Relaxed structures from a DFT study of the aqueous equilibrium [Ru(NH2OH)2(H2O)4]³⁺ + NH2OH ⇌ [Ru(NH2OH)3(H2O)3]³⁺ + H2O; ligand, in any protonation state: hydroxylamine

They can include metastable forms and fragments. Learned potentials proposed many of the starting structures.

A dissolved species (15 H, 3 N, 6 O and 1 Ru atoms, charge +3, doublet), relaxed in B3LYP-D4 in a continuum of water:
25
pbc="F F F"
Ru 0.423 -0.293 -0.081
N -1.931 -1.379 1.139
O -1.358 -1.131 -0.108
H -1.304 -1.947 1.734
H -2.131 -0.491 1.632
N -0.7 2.357 0.482
O -0.266 1.158 1.053
H 0.102 2.952 0.212
H -1.291 2.184 -0.359
N -0.145 0.518 -1.896
O -1.486 0.992 -1.907
H 0.416 1.332 -2.178
H -0.06 -0.17 -2.658
O 0.902 -1.231 1.787
O 2.324 0.576 -0.149
O 1.199 -1.958 -1.105
H -2.816 -1.889 0.999
H -1.259 2.867 1.183
H -1.995 0.287 -1.451
H 1.621 -1.885 1.748
H 1.14 -0.617 2.503
H 2.678 0.892 0.701
H 2.51 1.271 -0.805
H 1.7 -2.595 -0.567
H 1.727 -1.801 -1.908

A dissolved species (15 H, 3 N, 6 O and 1 Ru atoms, charge +3, doublet), relaxed in B3LYP-D4 in a continuum of water:
25
pbc="F F F"
Ru 0.336 -0.317 -0.02
N -2.017 -1.534 1.098
O -1.487 -1.035 -0.095
H -1.326 -2.108 1.612
H -2.319 -0.763 1.716
N -0.933 2.26 0.558
O -0.222 1.189 1.103
H -0.868 3.06 1.206
H -0.542 2.535 -0.37
N -0.097 0.533 -1.858
O 0.266 1.904 -1.922
H 0.407 0.051 -2.615
H -1.103 0.458 -2.066
O 0.727 -1.297 1.846
O 2.31 0.395 -0.059
O 1.042 -2.043 -1.004
H -2.839 -2.115 0.873
H -1.93 2.016 0.441
H -0.061 2.257 -2.773
H 0.862 -0.702 2.605
H 1.49 -1.9 1.841
H 2.725 0.519 0.813
H 2.487 1.207 -0.566
H 1.639 -2.605 -0.48
H 1.451 -1.961 -1.883

A dissolved species (15 H, 3 N, 6 O and 1 Ru atoms, charge +3, doublet), relaxed in B3LYP-D4 in a continuum of water:
25
pbc="F F F"
Ru -0.167 -0.04 -0.318
N 0.379 1.829 -1.021
O -0.758 2.612 -1.325
H 0.954 1.748 -1.872
H 0.935 2.34 -0.32
N -0.469 0.027 2.546
O -0.555 0.807 1.383
H 0.392 -0.56 2.541
H -1.293 -0.59 2.631
N 1.774 -0.483 0.271
O 1.767 -1.352 1.388
H 2.28 -0.946 -0.498
H 2.307 0.36 0.529
O 0.27 -0.839 -2.189
O -0.831 -1.924 0.409
O -2.126 0.301 -0.998
H -0.14 -2.587 0.585
H -2.832 0.079 -0.365
H -0.18 -0.465 -2.967
H -0.449 3.418 -1.778
H 2.692 -1.466 1.682
H -0.443 0.663 3.358
H 0.242 -1.808 -2.276
H -1.498 -2.361 -0.148
H -2.25 1.237 -1.248

A dissolved species (15 H, 3 N, 6 O and 1 Ru atoms, charge +3, doublet), relaxed in B3LYP-D4 in a continuum of water:
25
pbc="F F F"
Ru 0.456 -0.228 -0.035
N -1.864 -1.61 1.019
O -1.379 -0.934 -0.101
H -1.315 -2.463 1.223
H -1.858 -1.005 1.858
N -0.968 2.218 0.67
O -0.08 1.246 1.136
H -1.927 1.836 0.603
H -0.974 3.003 1.338
N -0.038 0.657 -1.838
O 0.195 2.057 -1.841
H 0.525 0.252 -2.599
H -1.029 0.498 -2.071
O 1.082 -1.169 1.785
O 2.42 0.504 -0.128
O 1.179 -1.892 -1.1
H -2.839 -1.892 0.83
H -0.673 2.563 -0.269
H -0.147 2.412 -2.685
H 1.081 -2.142 1.792
H 0.627 -0.891 2.598
H 2.905 0.479 0.715
H 2.549 1.396 -0.497
H 0.652 -2.231 -1.844
H 1.418 -2.664 -0.558

A dissolved species with 12 outer waters (39 H, 3 N, 18 O and 1 Ru atoms, charge +3, doublet), relaxed in B3LYP-D4 in a continuum of water:
61
pbc="F F F"
Ru -0.223 0.009 -0.738
N 0.3 2.011 -0.765
O -0.68 2.95 -0.344
H 0.594 2.283 -1.712
H 1.123 2.184 -0.164
N -0.941 -0.893 1.929
O -0.721 0.244 1.139
H -0.514 -1.73 1.501
H -1.98 -1.004 2.024
N 1.708 -0.553 -0.242
O 1.798 -1.302 0.959
H 2.104 -1.169 -0.976
H 2.349 0.254 -0.148
O 0.337 -0.122 -2.729
O -0.726 -2.089 -0.687
O -2.225 0.442 -1.38
H -0.343 -2.539 -1.482
H -2.777 -0.379 -1.303
H -0.239 0.415 -3.337
H -1.059 3.336 -1.193
H 1.958 -0.636 1.7
H -0.517 -0.742 2.856
H 0.369 -1.063 -3.05
H -1.706 -2.219 -0.727
H -2.67 1.095 -0.775
O -1.475 3.901 -2.667
H -2.365 4.285 -2.659
H -1.545 3.092 -3.228
O -3.663 -0.517 1.669
H -4.357 -0.555 2.344
H -3.596 0.424 1.389
O -3.184 2.017 0.561
H -2.306 2.452 0.555
H -3.832 2.721 0.403
O 3.47 -3.503 0.553
H 2.881 -2.776 0.853
H 3.013 -4.321 0.799
O -3.414 -1.858 -0.686
H -3.691 -1.513 0.197
H -4.16 -2.356 -1.052
O 0.556 -2.762 -2.958
H 1.51 -2.85 -2.701
H 0.382 -3.405 -3.661
O 3.718 -0.155 5.023
H 3.701 0.515 5.724
H 3.415 -0.968 5.457
O -1.538 1.416 -3.858
H -2.083 1.052 -3.125
H -2.007 1.206 -4.68
O 2.261 0.514 2.8
H 2.75 0.285 3.627
H 1.483 1.067 3.052
O 3.024 -2.576 -1.967
H 3.285 -3.049 -1.138
H 3.838 -2.437 -2.475
O 2.872 1.981 0.584
H 2.871 1.585 1.486
H 3.708 2.461 0.49
O 0.062 2.146 2.969
H -0.56 2.089 3.709
H -0.344 1.61 2.253

A dissolved species with 12 outer waters (39 H, 3 N, 18 O and 1 Ru atoms, charge +3, doublet), relaxed in B3LYP-D4 in a continuum of water:
61
pbc="F F F"
Ru 0.41 -0.038 -0.597
N -1.961 -1.32 0.484
O -1.503 -0.568 -0.607
H -1.144 -1.664 1.025
H -2.523 -0.694 1.102
N -0.844 2.384 0.559
O 0.08 1.357 0.758
H -1.736 2.105 1.021
H -0.44 3.241 0.986
N 0.035 1.047 -2.32
O -0.484 2.363 -2.174
H 0.899 1.145 -2.867
H -0.619 0.523 -2.916
O 0.735 -1.344 1.086
O 2.384 0.606 -0.675
O 0.933 -1.602 -1.879
H -2.492 -2.141 0.122
H -0.968 2.548 -0.465
H -1.343 2.388 -2.716
H 1.368 -2.07 0.85
H 1.054 -0.864 1.892
H 2.907 0.416 0.163
H 2.406 1.597 -0.805
H 0.149 -2.041 -2.342
H 1.434 -2.299 -1.391
O -1.216 0.259 4.305
H -1.351 0.848 5.064
H -1.444 -0.625 4.637
O -2.751 0.888 2.053
H -3.645 1.149 2.32
H -2.267 0.705 2.893
O 2.312 -3.155 -0.084
H 2.18 -4.107 0.039
H 3.244 -2.968 0.189
O 2.155 3.267 -1.013
H 1.871 3.627 -0.142
H 1.347 3.309 -1.554
O -2.777 -3.635 -0.934
H -3.683 -3.76 -1.261
H -2.558 -4.469 -0.489
O 4.761 -2.399 0.881
H 5.501 -2.315 0.257
H 5.098 -2.966 1.594
O -2.684 2.18 -3.545
H -2.916 1.238 -3.338
H -3.399 2.715 -3.166
O -2.966 -0.451 -2.889
H -2.578 -0.49 -1.98
H -3.865 -0.803 -2.809
O -1.16 -2.683 -3.051
H -1.739 -1.918 -3.253
H -1.653 -3.141 -2.334
O 3.755 0.135 1.528
H 4.108 -0.777 1.426
H 3.084 0.094 2.235
O 1.284 0.464 3.018
H 0.896 1.03 2.312
H 0.531 0.337 3.635
O 1.125 4.227 1.423
H 1.077 5.192 1.516
H 1.586 3.921 2.221
